Relaxed crystal structures

ZrHg (P4/mmm), relaxed in PBE:
{"group": "P4/mmm", "cell": {"a": 3.165, "c": 4.289}, "sites": [["Zr", "1a", 0, 0, 0], ["Hg", "1d", 0.5, 0.5, 0.5]]}

NiZn (P4/mmm), relaxed in PBE:
{"group": "P4/mmm", "cell": {"a": 2.712, "c": 3.283}, "sites": [["Ni", "1a", 0, 0, 0], ["Zn", "1d", 0.5, 0.5, 0.5]]}

NiHg (Pm-3m), relaxed in PBE:
{"group": "Pm-3m", "cell": {"a": 3.149}, "sites": [["Ni", "1a", 0, 0, 0], ["Hg", "1b", 0.5, 0.5, 0.5]]}

CrBe (P4/mmm), relaxed in PBE:
{"group": "P4/mmm", "cell": {"a": 2.335, "c": 3.645}, "sites": [["Cr", "1a", 0, 0, 0], ["Be", "1d", 0.5, 0.5, 0.5]]}

CrBe (Pm-3m), no spin, relaxed in PBE:
{"group": "Pm-3m", "cell": {"a": 2.699}, "sites": [["Cr", "1a", 0, 0, 0], ["Be", "1b", 0.5, 0.5, 0.5]]}

TiAl (P4/mmm), relaxed in PBE:
{"group": "P4/mmm", "cell": {"a": 2.824, "c": 4.072}, "sites": [["Ti", "1a", 0, 0, 0], ["Al", "1d", 0.5, 0.5, 0.5]]}
